Relaxed structures from a DFT study of the aqueous equilibrium [Hf(OH)2(H2O)6]²⁺ + C3H4O4 ⇌ [Hf(C3H2O4)(H2O)6]²⁺ + 2 H2O; ligand, in any protonation state: malonate

They can include metastable forms and fragments. Learned potentials proposed many of the starting structures.

A dissolved species (3 C, 14 H, 1 Hf and 10 O atoms, charge +2, singlet), relaxed in B3LYP-D4 in a continuum of water:
28
pbc="F F F"
Hf 0.182 -0.442 0.097
O -1.664 0.532 0.234
C -2.238 1.582 -0.279
O -3.441 1.798 -0.148
C -1.35 2.574 -1.011
C -0.253 1.994 -1.887
O 0.34 0.909 -1.472
O 0.076 2.556 -2.929
H -1.963 3.27 -1.594
H -0.834 3.16 -0.228
O -0.674 -0.976 2.144
O 0.685 1.352 1.388
O 2.423 -0.112 0.205
O -1.338 -1.976 -0.496
O 0.941 -1.592 -1.727
O 1.188 -2.378 0.833
H -1.26 -0.314 2.549
H -0.081 -1.294 2.846
H -0.063 1.803 1.815
H 1.379 1.269 2.063
H 3.006 -0.756 -0.232
H 2.761 0.769 -0.032
H -1.074 -2.868 -0.779
H -2.139 -2.067 0.048
H 1.308 -1.038 -2.436
H 1.563 -2.325 -1.58
H 1.911 -2.327 1.481
H 0.607 -3.102 1.125

A dissolved species (3 C, 14 H, 1 Hf and 10 O atoms, charge +2, singlet), relaxed in B3LYP-D4 in a continuum of water:
28
pbc="F F F"
Hf 0.222 0.227 0.787
O -0.451 0.664 -1.409
C -0.244 0.056 -2.463
O -0.681 0.518 -3.61
C 0.476 -1.252 -2.56
C 1.641 -1.428 -1.589
O 1.504 -0.928 -0.404
O 2.633 -2.059 -1.942
H 0.8 -1.438 -3.59
H -0.269 -2.027 -2.299
O 0.471 -1.821 1.796
O -1.13 2.037 0.837
O -1.598 -1.028 0.275
O -1.047 0.123 2.721
O 1.551 0.815 2.154
O 1.464 1.9 -0.153
H -1.175 1.353 -3.482
H 1.303 -2.278 1.591
H 0.362 -1.842 2.761
H -1.211 2.581 0.035
H -2.021 1.968 1.218
H -2.343 -0.642 -0.215
H -1.968 -1.671 0.903
H -0.87 0.809 3.386
H -2.013 0.029 2.671
H 1.605 0.392 3.022
H 1.131 2.409 -0.911
H 1.858 2.533 0.47

A dissolved species (3 C, 12 H, 1 Hf and 9 O atoms, charge +2, singlet), relaxed in B3LYP-D4 in a continuum of water:
25
pbc="F F F"
Hf -0.358 -0.051 -0.36
O 0.164 -0.993 1.391
C 1.126 -0.937 2.279
O 1.18 -1.72 3.221
C 2.157 0.166 2.119
C 2.553 0.521 0.698
O 1.587 0.587 -0.185
O 3.715 0.776 0.406
H 3.048 -0.069 2.711
H 1.698 1.077 2.547
O 0.491 -0.887 -2.209
O -2.198 0.228 -1.666
O -1.371 -2.03 -0.421
O -0.329 2.01 -1.2
O -1.694 0.956 1.055
H 1.255 -0.471 -2.645
H -0.054 -1.309 -2.895
H -3.015 -0.269 -1.491
H -2.102 0.289 -2.632
H -1.004 -2.765 0.101
H -1.769 -2.402 -1.226
H 0.374 2.628 -0.937
H -1.133 2.526 -1.38
H -2.413 1.558 0.794
H -1.909 0.58 1.926

A dissolved species (3 C, 12 H, 1 Hf and 9 O atoms, charge +2, singlet), relaxed in B3LYP-D4 in a continuum of water:
25
pbc="F F F"
Hf -0.489 -0.22 -0.705
O 1.107 1.236 -0.174
C 2.083 1.202 0.589
O 2.909 2.209 0.668
C 2.397 0.056 1.493
C 2.046 -1.321 0.936
O 1.006 -1.405 0.168
O 2.724 -2.293 1.255
H 3.443 0.093 1.815
H 1.767 0.199 2.392
O -1.188 -2.349 -0.728
O -2.65 -0.318 -1.418
O 0.082 -0.218 -2.532
O -1.301 1.876 -0.678
O -1.326 -0.124 1.381
H 0.309 -0.205 -3.467
H -2.117 -2.609 -0.839
H -0.798 2.585 -0.242
H -1.349 -0.888 1.982
H -3.365 -0.261 -0.761
H 2.63 2.941 0.08
H -2.018 0.495 1.665
H -2.246 2.07 -0.56
H -2.908 0.254 -2.161
H -0.748 -3.004 -0.16

A dissolved species (3 C, 14 H, 1 Hf and 10 O atoms, charge +2, singlet), relaxed in B3LYP-D4 in a continuum of water:
28
pbc="F F F"
Hf -1.204 -0.161 -0.148
O 2.536 0.515 1.8
C 3.323 1.213 0.968
O 4.529 1.079 0.956
C 2.577 2.191 0.085
C 1.468 1.546 -0.733
O 0.406 1.22 -0.084
O 1.61 1.361 -1.953
H 2.118 2.943 0.747
H 3.303 2.673 -0.576
O -0.68 0.195 -2.268
O 0.021 -2.026 -0.476
O -2.714 -1.214 -1.482
O -2.382 -1.576 1.193
O -2.49 1.199 0.267
O -0.174 -0.33 1.824
H 3.082 -0.087 2.344
H -0.772 -0.486 -2.955
H 0.228 0.626 -2.363
H 0.291 -2.6 0.261
H -0.102 -2.595 -1.254
H -3.059 -0.738 -2.257
H -3.478 -1.644 -1.065
H -3.313 -1.363 1.378
H -2.338 -2.534 1.031
H -3.266 1.72 0.496
H -0.278 -1.102 2.403
H 0.76 -0.026 1.86

A dissolved species (3 C, 12 H, 1 Hf and 9 O atoms, charge +2, singlet), relaxed in B3LYP-D4 in a continuum of water:
25
pbc="F F F"
Hf 0.463 0.799 -0.888
O -0.944 -2.113 1.927
C -1.954 -1.518 2.561
O -2.57 -2.032 3.471
C -2.272 -0.128 2.035
C -1.331 0.321 0.959
O -0.279 0.985 1.219
O -1.512 -0.003 -0.259
H -2.237 0.567 2.887
H -3.3 -0.155 1.644
O 1.289 -1.216 -0.246
O 2.194 0.772 -2.304
O -0.139 2.503 -1.495
O -0.34 -0.336 -2.624
O 2.164 1.586 0.296
H -0.784 -3.001 2.304
H 0.678 -1.826 0.207
H 2.108 -1.213 0.279
H 2.677 -0.059 -2.459
H 2.111 1.22 -3.163
H -0.414 3.373 -1.801
H -1.119 -0.907 -2.511
H 0.243 -0.762 -3.276
H 2.192 1.539 1.267
H 3.078 1.603 -0.033

A dissolved species (3 C, 14 H, 1 Hf and 10 O atoms, charge +2, singlet), relaxed in B3LYP-D4 in a continuum of water:
28
pbc="F F F"
Hf 0.075 0.981 0.775
O 0.471 -1.948 -2.282
C -0.668 -2.387 -2.352
O -1.049 -3.253 -3.277
C -1.791 -2.022 -1.404
C -1.307 -0.971 -0.446
O -0.812 -1.26 0.671
O -1.276 0.256 -0.813
H -2.101 -2.93 -0.867
H -2.644 -1.654 -1.994
O 0.843 0.013 2.623
O 1.59 -0.291 -0.382
O 2.186 1.765 1.165
O 0.444 2.206 -1.093
O -1.822 0.766 1.991
O -0.398 2.786 1.462
H -0.297 -3.476 -3.862
H 0.455 -0.818 2.944
H 1.803 -0.031 2.769
H 2.162 -0.852 0.169
H 1.244 -0.878 -1.101
H 2.272 2.669 1.51
H 2.852 1.667 0.464
H 0.692 1.735 -1.907
H 1.052 2.961 -1.015
H -2.073 -0.084 2.39
H -1.993 1.465 2.643
H 0.091 3.584 1.217

A dissolved species with 12 outer waters (3 C, 38 H, 1 Hf and 22 O atoms, charge +2, singlet), relaxed in B3LYP-D4 in a continuum of water:
64
pbc="F F F"
Hf -0.226 0.278 -0.133
O -2.036 1.259 -0.659
C -2.42 2.379 -1.157
O -3.607 2.74 -1.108
C -1.377 3.293 -1.767
C -0.114 2.646 -2.306
O 0.348 1.595 -1.727
O 0.462 3.176 -3.271
H -1.834 3.93 -2.534
H -1.051 3.962 -0.949
O -1.683 -0.061 1.622
O -0.079 2.124 1.1
O 1.943 0.743 0.365
O -1.627 -1.276 -0.868
O 0.86 -0.959 -1.631
O 0.523 -1.368 1.185
H -2.508 0.464 1.605
H -1.287 0.006 2.521
H -0.928 2.539 1.425
H 0.538 2.144 1.888
H 2.718 0.21 0.029
H 2.186 1.672 0.226
H -1.402 -2.243 -0.915
H -2.583 -1.222 -0.579
H 1.624 -0.606 -2.162
H 1.027 -1.93 -1.53
H 1.414 -1.789 1.042
H -0.103 -2.113 1.434
O -1.097 -3.364 1.802
H -1.187 -3.753 0.901
H -0.657 -4.044 2.334
O -4.214 1.338 1.216
H -5.073 1.513 1.631
H -4.209 1.832 0.359
O -1.108 -3.915 -0.865
H -1.597 -4.512 -1.45
H -0.155 -3.972 -1.121
O 3.027 -0.24 -3.035
H 3.02 0.69 -3.401
H 3.21 -0.828 -3.784
O 2.867 -2.615 0.757
H 3.463 -1.952 0.332
H 3.361 -3.014 1.489
O -4.195 -1.157 -0.134
H -4.283 -0.336 0.4
H -4.409 -1.878 0.477
O -2.293 3.272 2.048
H -3.028 2.637 1.91
H -2.219 3.371 3.009
O 2.914 2.255 -3.975
H 3.555 2.849 -3.557
H 2.022 2.597 -3.699
O 1.339 2.176 3.349
H 0.972 1.32 3.674
H 2.293 2.025 3.256
O 1.51 -3.584 -1.362
H 2.102 -3.443 -0.583
H 2.06 -3.957 -2.067
O 4.051 -0.586 -0.578
H 3.85 -0.489 -1.544
H 4.909 -0.162 -0.423
O 0.027 -0.187 3.773
H 0.478 -0.771 3.132
H -0.082 -0.71 4.581

A dissolved species with 12 outer waters (3 C, 38 H, 1 Hf and 22 O atoms, charge +2, singlet), relaxed in B3LYP-D4 in a continuum of water:
64
pbc="F F F"
Hf -0.435 0.001 0.412
O -2.215 1.155 0.573
C -2.835 2.053 -0.106
O -3.905 2.552 0.282
C -2.255 2.469 -1.443
C -0.74 2.546 -1.517
O -0.049 1.707 -0.839
O -0.214 3.395 -2.26
H -2.555 1.686 -2.164
H -2.701 3.412 -1.777
O -1.305 -0.681 2.4
O 0.109 1.61 1.957
O 1.79 0.162 0.505
O -2.141 -1.306 -0.243
O 0.016 -0.78 -1.586
O 0.327 -2.072 0.909
H -1.677 0.057 2.951
H -0.672 -1.163 2.988
H -0.653 1.836 2.533
H 0.833 1.328 2.57
H 2.326 -0.498 -0.01
H 2.223 1.054 0.329
H -1.942 -2.19 -0.607
H -2.961 -1.355 0.333
H 0.78 -0.457 -2.148
H -0.22 -1.712 -1.83
H 0.868 -2.646 0.304
H 0.646 -2.218 1.829
O -0.791 -3.31 -1.82
H -1.005 -3.701 -2.68
H 0.078 -3.684 -1.554
O -2.172 1.54 3.632
H -2.176 1.59 4.599
H -3.119 1.492 3.348
O -4.346 -1.339 1.229
H -4.464 -0.488 1.716
H -4.316 -2.021 1.918
O 3.258 -1.429 -1.118
H 4.224 -1.377 -1.065
H 2.987 -0.915 -1.924
O 3.014 2.44 0.036
H 3.97 2.343 0.159
H 2.889 2.606 -0.931
O 1.968 -0.592 -5.692
H 2.794 -0.964 -6.041
H 1.296 -1.264 -5.893
O 1.732 -3.63 -0.765
H 2.415 -2.946 -0.981
H 2.204 -4.373 -0.359
O 2.174 0.415 3.317
H 2.509 0.213 2.422
H 2.909 0.831 3.794
O -4.609 1.146 2.475
H -5.468 1.406 2.839
H -4.452 1.727 1.682
O 2.079 0.034 -3.023
H 2.051 -0.189 -3.984
H 2.222 1.01 -2.953
O 2.374 2.724 -2.6
H 1.438 3.057 -2.517
H 2.824 3.314 -3.223
O 0.782 -1.92 3.575
H 1.394 -1.161 3.714
H 0.893 -2.529 4.32

A dissolved species with 12 outer waters (3 C, 38 H, 1 Hf and 22 O atoms, charge +2, singlet), relaxed in B3LYP-D4 in a continuum of water:
64
pbc="F F F"
Hf 0.581 -0.427 -0.268
O -0.102 -0.327 -2.456
C 0.368 -0.682 -3.544
O -0.19 -0.328 -4.666
C 1.61 -1.512 -3.698
C 2.034 -2.294 -2.467
O 1.884 -1.732 -1.322
O 2.544 -3.415 -2.596
H 2.425 -0.8 -3.924
H 1.512 -2.17 -4.571
O 0.865 -2.307 0.945
O -0.758 1.372 -0.483
O -1.297 -1.637 -0.589
O -0.558 -0.152 1.614
O 2.078 0.216 1.004
O 1.835 1.089 -1.457
H -0.965 0.317 -4.492
H 1.325 -3.117 0.598
H 0.428 -2.512 1.805
H -0.562 2.013 -1.218
H -1.101 1.887 0.299
H -2.01 -1.169 -1.076
H -1.727 -2.093 0.192
H -0.176 -0.174 2.525
H -1.548 -0.101 1.675
H 2.157 -0.288 1.827
H 1.39 1.796 -1.968
H 2.699 1.415 -1.106
O -0.22 2.549 3.688
H 0.573 2.705 3.103
H -0.199 3.246 4.361
O -1.905 2.71 1.54
H -1.367 2.742 2.371
H -2.197 3.617 1.368
O -3.015 0.266 -1.772
H -3.904 0.449 -1.429
H -2.4 0.787 -1.213
O -0.431 -2.754 3.322
H -0.193 -3.481 3.917
H -0.291 -1.928 3.826
O -3.2 0.294 1.747
H -3.613 0.049 0.904
H -2.985 1.25 1.657
O 4.191 1.405 -0.168
H 4.377 2.249 0.271
H 3.58 0.925 0.447
O -2.473 -2.881 1.453
H -1.828 -2.857 2.197
H -3.209 -2.322 1.746
O -2.033 1.384 -4.068
H -2.553 1 -3.316
H -2.671 1.691 -4.73
O 1.804 2.771 1.936
H 1.88 1.853 1.566
H 1.517 3.315 1.187
O 2.072 -4.515 -0.05
H 2.892 -4.744 0.413
H 2.358 -4.202 -0.941
O -0.061 2.776 -2.642
H -0.742 2.436 -3.266
H -0.113 3.743 -2.678
O 0.284 -0.098 4.174
H 0.091 0.873 4.189
H 1.242 -0.167 4.308

A dissolved species with 12 outer waters (3 C, 38 H, 1 Hf and 22 O atoms, charge +2, singlet), relaxed in B3LYP-D4 in a continuum of water:
64
pbc="F F F"
Hf 1.073 -0.079 0.431
O 0.756 -0.278 -1.815
C 1.225 -0.999 -2.705
O 0.812 -0.899 -3.934
C 2.247 -2.071 -2.462
C 3.122 -1.931 -1.224
O 2.788 -1.085 -0.32
O 4.116 -2.663 -1.116
H 2.876 -2.203 -3.352
H 1.68 -3.013 -2.346
O 1.586 -1.756 1.825
O -0.556 1.359 -0.139
O -0.437 -1.677 -0.011
O -0.407 -0.027 2.173
O 2.132 0.997 1.85
O 2.144 1.609 -0.722
H 0.029 -0.225 -3.995
H 2.443 -2.259 1.788
H 1.094 -2.002 2.643
H -0.383 1.94 -0.928
H -1.062 1.899 0.531
H -1.142 -1.398 -0.645
H -0.885 -2.184 0.728
H -0.281 0.755 2.754
H -1.382 -0.081 2.016
H 2.385 0.478 2.628
H 1.622 2.044 -1.432
H 2.578 2.325 -0.193
O -1.917 2.749 1.687
H -1.206 2.842 2.362
H -2.21 3.645 1.462
O 0.144 2.625 -2.384
H -0.329 2.062 -3.045
H -0.097 3.543 -2.577
O 0.16 -2.579 3.998
H -0.081 -1.908 4.657
H 0.522 -3.323 4.506
O 3.887 -3.17 1.664
H 4.598 -2.787 2.2
H 4.153 -3.003 0.731
O -4.604 -0.621 -0.222
H -5.313 0.01 -0.419
H -4.16 -0.267 0.586
O -2.594 1.144 -6.183
H -3.226 0.434 -6.379
H -3.134 1.949 -6.154
O -2.264 -0.372 -1.62
H -3.175 -0.466 -1.249
H -1.858 0.345 -1.091
O 0.273 2.448 3.278
H 0.545 2.613 4.193
H 1.076 2.134 2.796
O -1.661 -3.005 1.935
H -1.077 -2.936 2.724
H -1.736 -3.954 1.755
O -3.106 0.275 1.919
H -2.911 1.24 1.884
H -3.535 0.128 2.776
O 3.387 3.222 1.073
H 2.885 4.002 1.355
H 3.002 2.465 1.586
O -1.16 0.732 -3.905
H -1.738 0.335 -3.21
H -1.714 0.87 -4.715
